Relaxed surfaces of Y2Ru2O7 (Fd-3m)

Miller indices refer to the conventional cell with roughly a = 10.2 Å. A slab's termination, or an adsorbate's site, needn't be the most stable one. Unless it was free, the lattice is the bulk crystal's, which may come from another functional.

A (111) slab (56 O, 16 Ru and 16 Y atoms), relaxed in r2SCAN with the first 38 atoms held:
88
Lattice="7.177 0 0 0 12.4271 0 0 0 25.5668" pbc="T T F"
O 2.062 0.875 11.031
O 5.101 0.867 11.042
O 0 4.465 11.044
O 1.512 7.08 11.042
O 5.651 7.088 11.031
O 3.588 10.678 11.044
Y 0.014 2.065 11.544
Ru 3.597 2.065 11.544
Ru 1.794 5.176 11.537
Ru 0.008 8.278 11.544
Y 3.603 8.278 11.544
Ru 5.383 11.39 11.537
Ru 5.383 5.167 11.551
Ru 1.794 11.38 11.551
O 5.101 3.263 12.047
O 3.588 5.878 12.044
O 1.512 9.476 12.047
O 0 12.092 12.044
O 2.062 3.255 12.058
O 5.651 9.468 12.058
O 3.588 1.735 13.509
O 1.526 5.325 13.523
O 5.665 5.333 13.511
O 0 7.949 13.509
O 2.076 11.547 13.511
O 5.115 11.539 13.523
O 0 2.064 13.741
O 3.588 8.277 13.741
Y 1.794 3.107 14.462
Y 5.383 3.091 14.486
Y 3.574 6.206 14.474
Ru 7.169 6.206 14.474
Y 1.794 9.304 14.486
Y 5.383 9.321 14.462
Ru 3.58 12.419 14.474
Y 7.163 12.419 14.474
O 3.588 4.134 15.206
O 0 10.348 15.206
O 2.066 3.255 7.721
O 5.105 3.254 7.727
O 3.585 5.891 7.732
O 1.517 9.467 7.727
O 5.655 9.469 7.721
O 7.173 12.104 7.732
O 0.003 6.212 7.955
O 3.592 12.425 7.955
Ru 3.582 4.131 8.49
Ru 7.17 10.344 8.49
Y 1.819 1.008 8.644
Y 5.357 1.016 8.633
Y 7.166 4.171 8.637
Y 1.769 7.23 8.633
Y 5.407 7.221 8.644
Y 3.577 10.384 8.637
O 7.174 2.069 9.375
O 3.586 8.282 9.375
O 3.59 2.421 9.641
O 2.098 4.985 9.636
O 5.093 5.001 9.623
O 0.001 8.635 9.641
O 1.505 11.214 9.623
O 5.687 11.199 9.636
O 2.061 0.862 15.398
O 5.1 0.867 15.426
O 7.167 4.46 15.399
O 1.511 7.081 15.426
O 5.649 7.076 15.398
O 3.578 10.674 15.399
O 0.004 0.268 16.878
O 1.56 2.97 16.864
O 5.612 2.969 16.881
O 3.593 6.482 16.878
O 2.023 9.182 16.881
O 5.149 9.184 16.864
Ru 1.858 0.999 17.32
Ru 5.331 0.995 17.342
Ru 0.009 4.217 17.325
Ru 1.743 7.208 17.342
Ru 5.447 7.212 17.32
Ru 3.598 10.431 17.325
Y 3.6 4.136 17.359
Y 0.011 10.35 17.359
O 3.578 1.683 17.859
O 5.679 5.339 17.86
O 1.467 5.356 17.88
O 7.166 7.897 17.859
O 2.09 11.553 17.86
O 5.056 11.57 17.88

A (110) slab (56 O, 16 Ru and 16 Y atoms, net moment 0.2 μB), relaxed in r2SCAN:
88
Lattice="7.177 0 0 0 10.1451 0 0 0 30.2177" pbc="T T F"
O 1.968 8.88 7.794
O 5.182 8.89 7.785
Y 0.022 0.051 8.123
Ru 3.589 9.945 8.059
O 2.126 1.236 8.278
O 5.095 1.233 8.277
O 3.594 3.214 9.731
O 7.173 6.08 9.725
O 3.588 6.402 9.688
O 0.011 1.562 9.791
Ru 1.866 2.392 9.769
Ru 5.326 2.389 9.769
Y 1.801 7.59 9.78
Y 5.367 7.591 9.786
O 7.168 8.922 9.789
O 3.581 9.27 9.832
O 5.663 3.827 11.128
O 1.517 3.809 11.157
O 2.064 1.279 11.323
O 5.124 1.262 11.306
Y 3.578 5.006 11.311
Ru 7.167 5.142 11.407
Ru 3.597 0.022 11.578
Y 0.015 10.104 11.619
O 1.545 6.333 11.82
O 5.625 6.324 11.834
O 2.068 8.892 11.825
O 5.107 8.891 11.839
O 3.588 0.876 13.346
O 0.002 1.312 13.348
Y 1.762 2.639 13.313
Y 5.408 2.627 13.333
O 3.59 3.849 13.254
O 7.173 4.262 13.251
O 3.589 6.795 13.346
Ru 1.802 7.613 13.34
Ru 5.379 7.615 13.329
O 0.004 8.468 13.35
O 1.511 6.368 14.841
O 5.651 6.375 14.858
O 2.077 8.904 14.854
O 5.117 8.909 14.865
Y 3.601 5.134 15.047
Ru 3.581 0.031 15.127
Ru 0.008 5.104 15.091
Y 7.165 0.061 15.171
O 2.078 1.296 15.376
O 5.114 1.302 15.36
O 1.512 3.832 15.364
O 5.648 3.837 15.353
O -0.001 1.723 16.871
Ru 1.786 2.541 16.877
Ru 5.387 2.543 16.889
O 3.585 3.395 16.868
O 0.001 5.948 16.871
O 3.586 6.384 16.869
Y 1.826 7.712 16.905
Y 5.358 7.699 16.884
O 7.176 8.922 16.964
O 3.593 9.335 16.967
O 2.043 1.26 18.397
O 5.141 1.251 18.383
O 1.521 3.819 18.392
O 5.658 3.819 18.378
Y 3.573 5.031 18.599
Ru 7.169 5.094 18.639
Ru 3.599 0.069 18.811
O 5.641 6.334 18.911
O 1.524 6.352 18.895
Y 0.011 10.079 18.906
O 2.072 8.882 19.06
O 5.102 8.9 19.09
Y 1.787 2.518 20.438
Y 5.399 2.518 20.432
O 3.598 3.85 20.429
O 0.007 4.198 20.386
O 3.577 6.634 20.427
Ru 1.722 7.464 20.449
Ru 5.439 7.461 20.448
O 3.592 1.007 20.493
O 0.001 1.329 20.53
O 7.172 8.287 20.487
O 1.463 6.309 21.94
O 5.671 6.305 21.941
Y 3.566 5.124 22.094
Ru 7.176 4.872 22.159
O 1.621 3.807 22.423
O 5.584 3.818 22.433

A (210) slab (84 O, 24 Ru and 24 Y atoms, net moment 0.9 μB), relaxed in r2SCAN with the first 48 atoms held:
132
Lattice="10.1498 0 0 5.0749 11.3436 0 0 0 28.7361" pbc="T T F"
O 11.419 3.606 12.009
O 5.945 9.638 12.189
O 8.881 9.638 12.189
O 11.817 9.638 12.189
O 6.344 4.326 12.369
O 3.806 3.796 12.528
Y 7.623 2.269 12.747
Ru 2.531 2.261 12.761
Ru 5.081 7.939 12.751
Y 10.14 7.931 12.765
O 1.269 0.741 12.967
O 8.881 0.203 13.143
O 4.185 6.234 13.323
O 8.502 6.234 13.323
O 11.419 6.234 13.323
O 3.806 0.922 13.503
O 6.344 0.384 13.68
Ru 5.081 4.53 13.896
Y 10.14 4.537 13.882
Y 7.623 10.2 13.9
Ru 12.681 10.207 13.885
O 13.956 8.672 14.119
O 6.344 8.143 14.278
O 1.667 2.831 14.458
O 5.945 2.831 14.458
O 8.881 2.831 14.458
O 11.419 8.862 14.638
O 8.881 8.333 14.797
Ru 5.081 1.132 15.02
Y 10.14 1.124 15.035
Ru 7.606 6.798 15.031
Y 12.697 6.805 15.016
O 6.344 5.277 15.236
O 3.806 4.739 15.413
O 6.344 10.771 15.593
O 9.26 10.771 15.593
O 13.577 10.771 15.593
O 8.881 5.459 15.773
O 11.419 4.921 15.949
Ru 2.531 3.4 16.155
Y 7.623 3.393 16.169
Y 5.065 9.074 16.151
Ru 10.156 9.066 16.165
O 3.806 1.865 16.388
O 6.344 1.336 16.547
O 3.806 7.367 16.727
O 6.742 7.367 16.727
O 11.02 7.367 16.727
O 10.58 10.652 6.786
O 1.913 0.331 7.736
O 8.749 0.325 7.712
O 11.445 6.337 7.922
O 8.797 5.835 8.153
Ru 10.154 10.11 8.29
Y 2.156 4.292 8.411
Y 5.131 10.399 8.361
Ru 7.655 4.476 8.538
O 3.62 2.538 8.551
O 6.439 2.972 8.551
O 9.452 8.473 8.748
O 6.266 8.506 8.825
O 13.56 8.537 8.842
O 8.962 3.241 9.023
Y 7.757 1.228 9.232
Ru 10.22 6.69 9.227
Ru 2.529 1.116 9.252
O 1.195 2.511 9.274
Y 4.96 7.025 9.555
O 8.976 10.97 9.585
O 3.677 5.127 9.721
O 11.448 10.466 9.662
O 6.577 5.233 9.892
O 10.989 5.037 10.048
Y 5.001 3.294 10.249
O 6.4 11.143 10.174
Y 7.679 8.996 10.346
Ru 12.68 9.061 10.402
O 13.992 10.575 10.367
Ru 10.107 3.339 10.568
O 11.413 7.537 10.632
O 8.857 6.948 10.824
O 3.404 1.697 11.051
O 6.332 1.708 11.055
O 9.243 1.681 11.101
O 3.736 7.708 11.301
O 6.318 7.213 11.428
Y 2.545 5.634 11.622
Ru 7.568 5.683 11.632
Y 5.08 0.038 11.65
Ru 5.087 11.317 11.658
O 8.849 4.13 11.883
O 1.241 2.095 16.851
O 8.848 1.55 17.08
Y 5.066 5.628 17.149
Y 2.564 0.039 17.239
Ru 10.175 5.706 17.261
Ru 12.675 11.318 17.283
O 11.447 9.769 17.467
O 8.837 9.315 17.588
O 3.482 3.982 17.832
O 9.247 4.001 17.831
O 6.367 4.004 17.902
O 13.958 10.003 18.13
O 6.376 9.573 18.207
Ru 10.147 2.342 18.374
Ru 7.501 7.987 18.444
Y 5.076 2.296 18.637
O 8.803 6.388 18.566
Y 12.958 7.949 18.726
O 0.856 0.656 18.863
O 6.603 0.422 19.041
O 11.488 5.87 18.988
O 3.721 0.535 19.147
O 4.231 6.059 19.259
Y 10.111 10.039 19.263
Y 7.729 4.271 19.548
Ru 2.663 4.474 19.499
O 11.377 3.208 19.696
Ru 5.2 10.291 19.655
O 9.032 2.46 19.997
O 8.518 8.597 20.035
Ru 5.82 6.928 20.121
O 4.613 8.422 20.122
O 11.288 8.424 20.116
O 6.485 2.662 20.324
O 3.678 3.099 20.324
Ru 7.737 1.123 20.397
Y 9.799 6.948 20.365
Y 2.184 1.313 20.461
O 7.339 6.027 20.834
O 13.945 11.126 20.814
O 6.441 10.68 20.983

A (211) slab (84 O, 24 Ru and 24 Y atoms, net moment 2 μB), relaxed in r2SCAN with the first 50 atoms held:
132
Lattice="7.177 0 0 0 17.5772 0 0 0 27.7271" pbc="T T F"
Ru 0.008 2.928 11.792
Y 3.603 2.928 11.792
O 0 9.519 11.792
Ru 3.58 11.716 11.792
Y 7.163 11.716 11.792
O 0 13.913 11.792
O 3.588 5.357 12.121
O 3.588 9.751 12.121
O 1.512 3.89 12.665
O 5.651 3.879 12.673
O 1.526 17.062 12.673
O 5.665 17.073 12.665
Ru 1.794 5.85 12.833
Ru 5.383 5.864 12.823
Y 5.383 14.634 12.836
Y 1.794 14.657 12.82
O 2.062 7.835 12.983
O 5.101 7.824 12.991
O 2.076 12.218 12.991
O 5.115 12.229 12.983
O 0 1.962 13.535
O 0 6.357 13.535
O 3.588 2.194 13.864
Y 0.014 8.786 13.864
Ru 3.597 8.786 13.864
O 3.588 15.377 13.864
Y 3.574 17.575 13.864
Ru 7.169 17.575 13.864
O 0 11.215 14.192
O 0 15.61 14.192
O 5.115 5.342 14.744
O 2.076 5.354 14.736
O 2.062 9.737 14.744
O 5.101 9.748 14.736
Y 1.794 2.915 14.907
Y 5.383 2.938 14.891
Ru 1.794 11.722 14.894
Ru 5.383 11.708 14.904
O 1.526 0.51 15.054
O 5.665 0.499 15.062
O 1.512 13.682 15.062
O 5.651 13.693 15.054
O 3.588 7.82 15.606
O 3.588 12.215 15.606
O 0 3.658 15.935
Ru 3.58 5.855 15.935
Y 7.163 5.855 15.935
O 0 8.053 15.935
Ru 0.008 14.644 15.935
Y 3.603 14.644 15.935
O 7.17 2.274 7.593
O 5.706 10.151 7.833
Y 7.171 0.231 7.963
Ru 7.146 9.137 8.022
O 1.461 10.108 8.094
O 3.597 11.682 8.09
O 3.561 15.822 8.218
O 1.574 5.297 8.584
O 5.557 5.279 8.578
O 1.902 0.668 8.836
O 5.261 0.659 8.846
Ru 1.892 11.9 8.794
Ru 5.297 11.876 8.772
Y 1.646 2.98 8.882
Y 5.513 3 8.864
O 5.165 13.74 8.938
O 1.967 13.774 8.851
O 7.162 7.876 9.395
O 7.175 12.235 9.513
Ru 0.003 5.812 9.602
Ru 3.575 14.764 9.602
O 3.575 3.572 9.661
Y 3.6 5.863 9.725
O 3.597 8.011 9.773
Y 7.168 14.569 9.781
O 7.174 16.927 10
O 7.166 3.888 10.064
O 5.096 11.107 10.544
O 2.075 11.16 10.581
O 2.071 15.623 10.622
O 5.088 15.624 10.618
Ru 1.805 -0.001 10.702
Ru 5.365 17.572 10.707
Y 1.861 8.696 10.839
O 1.483 6.373 10.928
O 5.71 6.358 10.928
Y 5.318 8.69 10.86
O 1.521 1.993 10.973
O 5.662 2.002 10.957
O 3.585 0.54 11.414
O 3.571 13.631 11.425
O 3.586 17.016 16.23
O 3.59 3.923 16.286
O 1.523 11.19 16.802
O 5.658 11.195 16.804
O 1.482 15.604 16.807
O 5.694 15.594 16.785
Ru 1.791 17.573 16.994
Ru 5.403 17.567 16.982
O 2.046 2.024 17.087
O 5.146 2.039 17.07
O 2.052 6.338 17.08
O 5.111 6.389 17.087
Y 1.739 8.838 17.074
Y 5.447 8.839 17.09
O 0.009 0.549 17.571
O 0.001 13.609 17.62
Y 3.585 11.753 17.9
Ru 3.572 2.934 18.026
Y 7.152 2.925 17.972
Ru 7.175 11.639 18.131
O 3.59 13.933 18.066
O 7.164 5.355 18.179
O 3.594 9.527 18.219
O 0 9.773 18.3
Ru 3.594 0.464 18.767
O 1.988 3.893 18.825
O 5.128 3.917 18.817
Ru 1.817 5.787 18.912
Ru 5.35 5.806 18.911
Y 1.589 14.527 18.942
Y 5.593 14.525 18.937
O 2.236 16.814 18.888
O 4.964 16.818 18.866
O 1.677 7.727 19.192
O 5.496 7.715 19.232
O 1.547 12.16 19.161
O 5.629 12.161 19.165
O 3.589 1.9 19.755
O 3.576 6.059 19.77
Y 3.567 8.238 19.954
O 0 14.95 20.149
